Relaxed crystal structures

NaBa3O (Amm2), relaxed in r2SCAN:
{"group": "Amm2", "cell": {"a": 4.642, "b": 10.38, "c": 9.793}, "sites": [["Na", "2a", 0, 0, 0], ["Ba", "2a", 0, 0, 0.4341], ["Ba", "4e", 0.5, 0.1958, 0.6961], ["O", "2b", 0.5, 0, 0.5521]]}

La3ZnO (Imma), relaxed in r2SCAN:
{"group": "Imma", "cell": {"a": 7.206, "b": 10.058, "c": 6.957}, "sites": [["La", "4e", 0, 0.25, 0.0731], ["La", "8g", 0.25, 0.5347, 0.25], ["Zn", "4e", 0, 0.25, 0.5142], ["O", "4a", 0, 0, 0]]}

Hf3AlO (Cmcm), relaxed in r2SCAN:
{"group": "Cmcm", "cell": {"a": 3.293, "b": 11.377, "c": 8.796}, "sites": [["Hf", "4c", 0, 0.0432, 0.25], ["Hf", "8f", 0, 0.3631, 0.0461], ["Al", "4c", 0, 0.7417, 0.25], ["O", "4a", 0, 0, 0]]}

Hf3ZrO (Cm), relaxed in r2SCAN:
{"group": "Cm", "cell": {"a": 10.255, "b": 6.443, "c": 5.625, "beta": 89.98}, "sites": [["Hf", "2a", 0, 0, 0], ["Hf", "2a", 0.2465, 0, 0.6654], ["Hf", "4b", 0.248, 0.2492, 0.1669], ["Hf", "4b", 0.4971, 0.25, 0.4879], ["Zr", "2a", 0.4955, 0, 0.9979], ["Zr", "2a", 0.7486, 0, 0.675], ["O", "2a", 0.1178, 0, 0.3368], ["O", "2a", 0.3762, 0, 0.339]]}

Hf3ZrO (C2/m), relaxed in r2SCAN:
{"group": "C2/m", "cell": {"a": 11.274, "b": 6.432, "c": 5.101, "beta": 89.77}, "sites": [["Zr", "4i", 0.1692, 0, 0.2518], ["Hf", "4i", 0.6668, 0, 0.2468], ["Hf", "8j", 0.4211, 0.2501, 0.2499], ["O", "2a", 0, 0, 0], ["O", "2d", 0, 0.5, 0.5]]}

NaBa3O (P63/mmc), relaxed in r2SCAN:
{"group": "P6_3/mmc", "cell": {"a": 8.478, "c": 6.718}, "sites": [["Ba", "6h", 0.1485, 0.297, 0.25], ["Na", "2d", "1/3", "2/3", 0.75], ["O", "2a", 0, 0, 0]]}
